Relaxed structures from a DFT study of a Ga vacancy near the interface of Al2O3 on GaN(0001)

They can include metastable forms and reference structures, such as a clean host or a free molecule. Learned potentials proposed many of the starting structures, and made any amorphous part.

A periodic cell (Al104Ga149H8N150O158, charge -3), relaxed in HSE06:
569
Lattice="11.037 11.47 0 -11.92 11.47 0 -0.3313 -0.3754 23.6772" pbc="T T T"
N -3.612 5.5 0.044
N 0.796 10.092 0.038
N -4.055 16.972 0.021
N 0.352 21.561 0.035
N 2.525 4.005 0.071
N -0.518 4.786 0.132
N 6.962 8.557 0.135
N -3.171 13.928 0.109
N 8.303 13.927 0.119
N 2.087 15.478 0.084
N -0.959 16.255 0.125
N 0.338 1.689 0.199
N 4.748 6.269 0.153
N 1.683 7.063 0.247
N -4.513 8.558 0.154
N -7.571 9.369 0.192
N 3.905 9.37 0.174
N -5.376 11.646 0.236
N 6.1 11.646 0.231
N -0.103 13.162 0.204
N 4.309 17.74 0.175
N -1.429 7.835 0.29
N -2.319 10.892 0.284
N 9.156 10.891 0.274
N 1.245 18.535 0.258
N -1.87 19.308 0.272
Ga -8.936 10.633 0.75
Ga -6.756 12.962 0.682
Ga 4.723 12.952 0.686
Ga -9.76 13.671 0.716
Ga 1.718 13.666 0.717
Ga -4.562 15.217 0.682
Ga 6.918 15.208 0.685
Ga -0.999 3.008 0.786
Ga 1.236 5.247 0.817
Ga -1.894 6.006 0.812
Ga -4.919 6.754 0.78
Ga 3.487 7.576 0.823
Ga 0.351 8.358 0.844
Ga -5.807 9.836 0.836
Ga 5.671 9.825 0.838
Ga 2.552 10.627 0.753
Ga -0.508 11.342 0.811
Ga -1.446 14.486 0.79
Ga -7.603 15.946 0.754
Ga 3.871 15.942 0.762
Ga 0.781 16.717 0.817
Ga -2.345 17.481 0.807
Ga -5.364 18.225 0.791
Ga 3.038 19.048 0.829
Ga -0.105 19.829 0.842
Ga -0.959 22.808 0.809
Ga -2.788 9.087 0.891
Ga 8.68 9.079 0.89
Ga -3.615 12.21 0.863
Ga 7.859 12.195 0.865
N -4.531 15.195 2.646
N 2.114 2.207 2.676
N -0.975 2.977 2.729
N 4.31 4.483 2.686
N 1.234 5.269 2.749
N -4.945 6.79 2.735
N 6.531 6.79 2.716
N 3.433 7.581 2.733
N 5.642 9.858 2.749
N -8.937 10.627 2.708
N 2.537 10.633 2.708
N -0.526 11.381 2.747
N 10.953 11.377 2.742
N -6.735 12.912 2.661
N 4.744 12.919 2.666
N 1.67 13.68 2.679
N -1.422 14.452 2.731
N 6.957 15.202 2.678
N 3.868 15.966 2.717
N 0.788 16.738 2.75
N -2.297 17.499 2.728
N -1.863 6.019 2.756
N 0.354 8.336 2.771
N -2.754 9.094 2.809
N 8.729 9.089 2.789
N -5.828 9.858 2.767
N -3.63 12.167 2.782
N 7.847 12.161 2.783
N 2.999 19.037 2.76
N -0.082 19.806 2.769
Ga -8.485 12.415 3.349
Ga -6.276 14.703 3.338
Ga 5.2 14.685 3.342
Ga 0.358 1.697 3.369
Ga 2.571 3.989 3.382
Ga -0.524 4.753 3.398
Ga -3.633 5.5 3.368
Ga 4.777 6.283 3.416
Ga 1.698 7.052 3.416
Ga -1.413 7.808 3.399
Ga -4.52 8.573 3.412
Ga -7.61 9.364 3.378
Ga 3.879 9.355 3.381
Ga 0.8 10.117 3.411
Ga -2.3 10.892 3.408
Ga 9.171 10.864 3.421
Ga 6.065 11.637 3.389
Ga -5.411 11.666 3.375
Ga 2.992 12.409 3.353
Ga -0.095 13.18 3.372
Ga 8.287 13.948 3.382
Ga -3.208 13.979 3.394
Ga 2.105 15.453 3.372
Ga -0.997 16.239 3.411
Ga -4.089 16.984 3.416
Ga 4.322 17.748 3.365
Ga 1.227 18.519 3.403
Ga -1.874 19.274 3.399
Ga 0.351 21.585 3.409
Ga 6.952 8.547 3.485
N 4.565 6.238 5.248
N -3.931 16.849 5.247
N 0.35 1.692 5.321
N 2.519 3.952 5.328
N -0.537 4.749 5.347
N -3.629 5.519 5.317
N -1.43 7.81 5.345
N 7.006 8.769 5.315
N -7.61 9.357 5.326
N 3.854 9.371 5.323
N -5.405 11.645 5.321
N 6.056 11.698 5.325
N -8.494 12.4 5.306
N 2.975 12.417 5.309
N -0.096 13.168 5.325
N -3.177 13.898 5.337
N 8.3 13.944 5.333
N -6.281 14.682 5.289
N 5.201 14.713 5.298
N 2.114 15.457 5.327
N 4.32 17.768 5.317
N 1.232 18.518 5.348
N -1.846 19.284 5.339
N 1.622 7.063 5.351
N -4.516 8.588 5.352
N 0.777 10.116 5.351
N -2.293 10.869 5.352
N 9.215 10.906 5.355
N -0.935 16.22 5.351
N 0.352 21.577 5.35
Ga 4.334 4.54 5.915
Ga 3.467 7.548 5.937
Ga -6.731 12.933 5.948
Ga -4.515 15.252 5.941
Ga 3.877 15.977 5.932
Ga -0.085 -0.082 5.995
Ga 2.104 2.199 5.977
Ga -0.965 2.96 5.977
Ga 1.247 5.268 5.976
Ga -1.861 6.023 5.966
Ga -4.946 6.796 5.954
Ga -8.048 7.573 5.956
Ga 0.337 8.328 5.99
Ga -2.736 9.09 5.978
Ga 8.705 9.074 5.965
Ga 5.655 9.844 5.952
Ga -5.847 9.874 5.961
Ga -8.933 10.632 5.977
Ga 2.552 10.625 5.975
Ga -0.531 11.394 5.993
Ga -3.631 12.147 5.966
Ga 7.841 12.132 5.954
Ga 4.739 12.93 5.953
Ga 1.658 13.677 5.977
Ga -1.43 14.452 5.97
Ga 6.968 15.205 5.953
Ga 0.79 16.733 5.992
Ga -2.358 17.495 5.952
Ga -0.11 19.789 5.987
N 2.095 2.198 7.943
N -0.959 2.954 7.943
N -4.067 3.747 7.906
N 4.308 4.502 7.872
N -1.873 6.024 7.92
N -4.939 6.817 7.901
N -8.05 7.578 7.908
N 3.413 7.584 7.901
N 0.336 8.32 7.949
N -2.718 9.091 7.931
N -5.848 9.882 7.91
N 5.62 9.906 7.913
N -8.944 10.631 7.928
N 2.528 10.637 7.929
N -3.627 12.133 7.923
N 7.849 12.147 7.918
N -6.745 12.92 7.901
N 4.726 12.938 7.904
N 1.653 13.677 7.942
N -1.403 14.424 7.943
N -4.507 15.197 7.905
N 3.873 15.991 7.878
N -2.296 17.493 7.916
N -0.089 19.786 7.946
N -3.138 20.577 7.928
N 1.215 5.263 7.96
N -11.987 11.382 7.956
N -0.519 11.379 7.953
N 0.786 16.733 7.969
N 6.547 6.829 8.164
Ga 4.799 6.314 8.436
Ga -2.742 2.452 8.531
Ga 2.581 3.985 8.53
Ga -6.712 6.306 8.492
Ga -4.504 8.622 8.516
Ga 6.973 8.6 8.461
Ga -7.617 9.369 8.539
Ga 3.871 9.358 8.528
Ga 6.064 11.672 8.548
Ga -3.193 13.933 8.531
Ga -6.284 14.721 8.497
Ga 5.191 14.71 8.506
Ga 2.129 15.453 8.544
Ga -4.094 17.02 8.508
Ga 0.352 1.671 8.627
Ga -0.567 4.751 8.569
Ga -3.635 5.531 8.555
Ga 1.686 7.061 8.56
Ga -1.413 7.791 8.583
Ga -10.691 10.085 8.607
Ga 0.793 10.088 8.608
Ga -2.286 10.884 8.576
Ga 9.193 10.877 8.566
Ga -5.409 11.68 8.551
Ga -8.495 12.408 8.579
Ga 2.979 12.403 8.581
Ga -0.099 13.148 8.621
Ga -1.021 16.227 8.566
Ga 1.231 18.53 8.572
Ga -1.869 19.258 8.568
N -6.698 6.329 10.419
N 4.73 6.308 10.417
N 7.002 8.727 10.446
N -6.295 14.723 10.44
N 5.186 14.74 10.436
N -2.741 2.469 10.473
N 2.588 3.972 10.502
N -3.669 5.542 10.523
N -1.416 7.758 10.543
N -4.493 8.674 10.452
N -7.626 9.382 10.483
N 3.849 9.38 10.484
N -2.259 10.886 10.526
N 9.224 10.904 10.525
N -5.431 11.72 10.502
N 6.037 11.742 10.509
N -8.522 12.398 10.542
N 2.953 12.403 10.544
N -3.181 13.921 10.479
N 2.161 15.452 10.511
N -4.083 16.979 10.535
N -1.849 19.229 10.539
N 0.344 1.639 10.633
N -0.609 4.749 10.552
N 1.681 7.034 10.558
N -10.674 10.022 10.579
N 0.802 10.024 10.582
N -0.099 13.111 10.627
N -1.035 16.215 10.555
N 1.258 18.503 10.564
Ga 6.508 6.888 10.914
Ga -4.089 3.725 11.045
Ga 1.223 5.22 10.99
Ga 5.637 9.93 11.044
Ga -4.53 15.198 11.048
Ga 0.779 16.69 11.001
Ga -1.005 2.933 11.13
Ga 4.369 4.565 11.061
Ga -4.969 6.88 11.069
Ga -7.993 7.596 11.082
Ga 3.485 7.582 11.072
Ga -2.706 9.115 11.086
Ga 8.769 9.123 11.072
Ga -5.85 9.933 11.06
Ga -1.452 14.407 11.132
Ga 3.932 16.036 11.074
Ga 2.121 2.22 11.194
Ga 0.338 8.24 11.241
Ga -8.943 10.62 11.204
Ga 2.544 10.614 11.202
Ga -3.638 12.149 11.165
Ga 7.837 12.149 11.155
Ga -6.771 12.995 11.16
Ga 4.699 13.004 11.167
Ga 1.676 13.689 11.197
Ga -0.109 19.709 11.241
Ga -1.946 6.024 11.263
Ga -11.99 11.27 11.29
Ga -0.508 11.277 11.286
Ga -2.393 17.491 11.251
H -3.597 12.088 12.706
H 7.884 12.139 12.698
O 1.083 5.029 12.83
O -4.898 7.406 12.836
O 6.543 7.377 12.756
O 0.66 16.503 12.841
O -7.599 7.527 12.888
O 3.844 7.51 12.894
O -2.402 8.97 12.922
O -6.154 10.016 12.879
O 5.328 9.989 12.87
O 4.329 13.449 12.939
O -4.616 14.821 12.88
O 6.867 14.855 12.875
O -7.196 16.204 12.938
O 4.316 16.269 12.929
O -2.852 20.422 12.916
O 1.843 2.46 13.046
O -7.105 13.348 12.958
O 1.389 13.931 13.042
O -1.087 3.005 13.08
O -2.453 6.145 13.134
O -0.243 10.712 13.092
O -8.931 10.844 13.096
O 2.56 10.848 13.104
O -1.529 14.48 13.082
O -2.894 17.62 13.146
O -0.696 22.16 13.092
O 0.221 7.858 13.17
O -0.212 19.323 13.161
Al -3.835 19.131 13.573
Al -3.338 7.684 13.658
Al -6.325 14.75 13.744
Al 5.153 14.798 13.742
Al 0.511 3.583 13.776
Al -6.19 8.408 13.802
Al 5.288 8.358 13.761
Al 0.065 15.061 13.784
Al -2.759 2.904 13.873
Al 4.02 6.066 13.899
Al 0.833 6.376 13.929
Al -7.319 10.932 13.937
Al 4.172 10.858 13.931
Al -3.199 14.384 13.883
Al 3.581 17.566 13.917
Al 0.388 17.85 13.936
Al -0.904 9.213 14.055
Al -1.367 20.642 14.063
Al -10.362 11.118 14.295
Al 1.129 11.151 14.302
Al -9.093 13.858 14.538
Al 2.403 13.879 14.515
O 8.201 12.805 14.746
O -0.299 5.243 14.826
O 2.42 6.184 14.761
O 6.974 8.592 14.816
O -3.267 12.813 14.757
O -0.734 16.713 14.832
O 1.981 17.684 14.764
Al -2.148 5.744 14.908
O -4.51 8.633 14.854
Al -2.588 17.235 14.911
O 5.085 6.846 15.039
O -7.232 9.441 14.971
O 4.263 9.401 14.971
O -6.383 11.938 15.039
O 5.065 11.943 14.992
O -7.8 15.011 15.027
O 3.673 15.069 15.009
O -6.4 6.884 15.06
O -1.845 7.627 15.108
O -2.221 19.103 15.125
O 0.412 0.781 15.156
O -2.518 4.025 15.171
O 0.711 9.644 15.239
O 9.441 10.247 15.201
O -2.031 10.251 15.213
O -8.874 12.213 15.234
O 2.576 12.241 15.243
O -0.035 12.265 15.159
O -5.266 14.449 15.236
O 6.199 14.45 15.225
O -2.947 15.506 15.178
O 0.272 21.096 15.245
Al 9.697 11.969 15.344
O 1.339 3.141 15.357
Al -1.78 11.978 15.362
O 0.91 14.621 15.355
Al 6.563 12.638 15.567
Al -4.896 12.652 15.599
O -3.963 5.945 15.667
O -4.393 17.411 15.672
Al -3.508 9.643 15.938
Al 7.963 9.622 15.9
Al -4.979 7.333 16.118
Al 6.497 7.318 16.101
Al -4.02 4.221 16.287
Al -4.453 15.694 16.293
Al 2.415 6.476 16.507
O 7.236 11.071 16.515
Al -7.422 12.312 16.515
Al 4.041 12.31 16.491
Al 1.973 17.958 16.514
Al 0.614 1.956 16.626
Al -0.171 5.051 16.624
O -4.209 11.098 16.558
Al 0.186 13.439 16.623
Al -0.616 16.53 16.63
Al 4.065 9.145 16.656
Al -7.414 9.159 16.656
Al -7.569 15.409 16.744
Al 3.906 15.428 16.734
O -1.162 1.434 16.817
O -8.898 8.216 16.848
O 2.573 8.208 16.836
O -1.588 12.901 16.841
O 0.748 6.465 16.917
Al 0.975 9.108 16.888
O 0.309 17.94 16.928
Al 0.534 20.581 16.898
O -1.756 5.821 16.955
Al -1.865 7.605 17.021
O -2.195 17.304 16.971
Al -2.293 19.091 17.013
O -3.509 8.28 17.081
O 7.97 8.277 17.059
O -5.765 12.904 17.218
O 5.704 12.887 17.186
O 5.323 8.043 17.338
O -8.102 13.825 17.33
O 3.384 13.837 17.304
O 3.236 5.207 17.412
O -6.152 8.061 17.35
O -0.71 8.893 17.436
O 3.966 10.746 17.447
O -5.994 15.977 17.386
O 5.483 15.982 17.38
O 2.8 16.69 17.415
O -0.033 3.539 17.501
O -7.499 10.748 17.467
O -0.468 15.015 17.502
O -1.146 20.376 17.453
O -2.973 3.814 17.767
O -3.403 15.287 17.772
Al -1.911 2.454 18.01
Al 6.711 11.811 18.042
Al -2.338 13.933 18.022
Al -4.76 11.834 18.079
O -10.456 12.837 18.104
O 1.053 12.856 18.107
O -9.922 9.856 18.482
O 1.548 9.856 18.472
Al -2.414 5.35 18.694
O 8.054 12.641 18.723
Al -2.854 16.833 18.696
O -3.412 12.658 18.753
O -1.785 7.211 18.993
Al -8.571 13.806 19.034
Al 2.881 13.802 18.995
O -2.219 18.703 19.009
Al -6.408 7.685 19.066
Al 5.068 7.68 19.059
Al -1.205 9.306 19.118
Al -1.657 20.762 19.138
O 5.902 10.792 19.231
Al -10.399 11.449 19.207
Al 1.09 11.455 19.203
Al -6.017 16.118 19.217
Al 5.456 16.113 19.208
O 2.136 3.67 19.342
O 8.671 10.12 19.344
Al 4.083 10.652 19.347
O -5.568 10.797 19.253
O -0.631 11.02 19.316
O 1.697 15.15 19.339
O -1.082 22.48 19.337
Al 0.308 3.459 19.378
O -0.765 4.957 19.431
Al 2.928 5.319 19.373
O -6.824 6.017 19.418
O 4.647 6.014 19.411
O -7.733 8.815 19.426
O 3.738 8.814 19.402
O -2.796 10.118 19.355
Al -7.391 10.653 19.359
Al -0.127 14.945 19.382
O -1.201 16.437 19.43
Al 2.494 16.793 19.377
O -0.929 2.194 19.497
O 1.676 6.643 19.463
O -1.348 13.669 19.506
O 1.245 18.116 19.471
Al 1.936 8.447 19.648
O -8.531 12.071 19.594
O 2.949 12.076 19.587
O -3.935 5.201 19.709
Al -2.055 11.977 19.683
Al 9.406 11.966 19.673
O -7.093 14.749 19.693
O 4.372 14.753 19.686
O -4.372 16.68 19.705
Al 1.501 19.92 19.659
Al -0.199 6.66 19.807
Al -0.633 18.136 19.812
O -4.986 8.103 19.943
O 6.49 8.102 19.929
Al -4.363 9.691 19.874
Al 7.106 9.691 19.865
O 0.109 8.493 20.072
O -0.32 19.966 20.085
O -10.338 11.19 21.138
O 1.139 11.194 21.134
O 0.536 3.629 21.302
O 3.053 5.129 21.291
O -7.504 10.625 21.321
O 3.969 10.623 21.307
O -5.174 13.573 21.34
O 6.297 13.585 21.35
O 0.103 15.11 21.304
O 2.618 16.599 21.303
O -2.598 12.098 21.411
O 8.862 12.101 21.402
O -0.705 6.311 21.547
O -9.437 8.659 21.474
O 2.036 8.662 21.459
O -8.526 13.754 21.522
O 2.959 13.756 21.54
O -6.107 16.256 21.516
O 5.369 16.256 21.536
O -1.141 17.784 21.547
O -2.509 3.86 21.591
O -4.229 9.757 21.639
O 7.237 9.763 21.627
Al -6.663 14.422 21.585
Al 4.803 14.424 21.579
O -2.945 15.33 21.579
Al -3.87 5.131 21.666
O -3.457 6.924 21.727
O -6.65 7.647 21.747
O 4.822 7.647 21.724
O -1.447 9.263 21.737
Al -8.761 11.926 21.686
Al 2.721 11.926 21.687
Al -4.309 16.608 21.67
O -3.898 18.4 21.711
O -1.897 20.738 21.719
Al 0.48 9.6 21.776
Al 0.034 21.068 21.772
Al 2.235 3.645 21.87
Al -0.866 4.517 21.933
Al -4.846 8.071 21.9
Al 6.628 8.072 21.895
Al -3.566 13.612 21.91
Al 7.906 13.607 21.916
Al 1.796 15.116 21.879
Al -1.307 15.991 21.932
Al 4.48 5.9 21.983
Al -7.815 9.01 22.019
Al 3.662 9.008 22.01
Al 4.039 17.371 21.996
Al -1.847 7.525 22.146
Al -2.708 10.479 22.148
Al 8.759 10.478 22.141
Al -2.292 18.998 22.134
H -0.015 1.294 22.858
H 1.344 6.71 22.908
H -5.669 11.241 22.896
H 5.808 11.241 22.891
H -0.459 12.768 22.863
H 0.907 18.186 22.918
N -6.66 14.338 23.629
N -8.826 11.987 23.65
N 2.653 11.986 23.652
N 4.818 14.341 23.653
